Relaxed crystal structures

CeCu2In (Fm-3m), relaxed in PBE:
{"group": "Fm-3m", "cell": {"a": 6.759}, "sites": [["Ce", "4a", 0, 0, 0], ["In", "4b", 0.5, 0.5, 0.5], ["Cu", "8c", 0.25, 0.25, 0.25]]}

CeSc2In (P4/mmm), relaxed in PBE:
{"group": "P4/mmm", "cell": {"a": 4.728, "c": 4.499}, "sites": [["In", "1a", 0, 0, 0], ["Ce", "1c", 0.5, 0.5, 0], ["Sc", "2e", 0, 0.5, 0.5]]}

CeTcAl2 (Cmcm), relaxed in PBE:
{"group": "Cmcm", "cell": {"a": 4.497, "b": 9.55, "c": 7.188}, "sites": [["Ce", "4c", 0, 0.4431, 0.25], ["Tc", "4c", 0, 0.682, 0.25], ["Al", "8f", 0, 0.1492, 0.051]]}

CeRe2Si (Cmcm), relaxed in PBE:
{"group": "Cmcm", "cell": {"a": 3.344, "b": 10.827, "c": 7.814}, "sites": [["Ce", "4c", 0, 0.4552, 0.25], ["Si", "4c", 0, 0.7309, 0.25], ["Re", "8f", 0, 0.1546, 0.0445]]}

CeTcSi2 (P-1), relaxed in PBE:
{"group": "P-1", "cell": {"a": 4.594, "b": 7.812, "c": 8.438, "alpha": 90.12, "beta": 101.08, "gamma": 90.21}, "sites": [["Ce", "2i", 0.0663, 0.1279, 0.1966], ["Ce", "2i", 0.086, 0.6222, 0.1989], ["Tc", "2i", 0.3835, 0.6454, 0.6103], ["Tc", "2i", 0.4022, 0.1033, 0.6236], ["Si", "2i", 0.1315, 0.8774, 0.4638], ["Si", "2i", 0.173, 0.3728, 0.4977], ["Si", "2i", 0.4669, 0.1253, 0.914], ["Si", "2i", 0.4671, 0.6243, 0.9083]]}
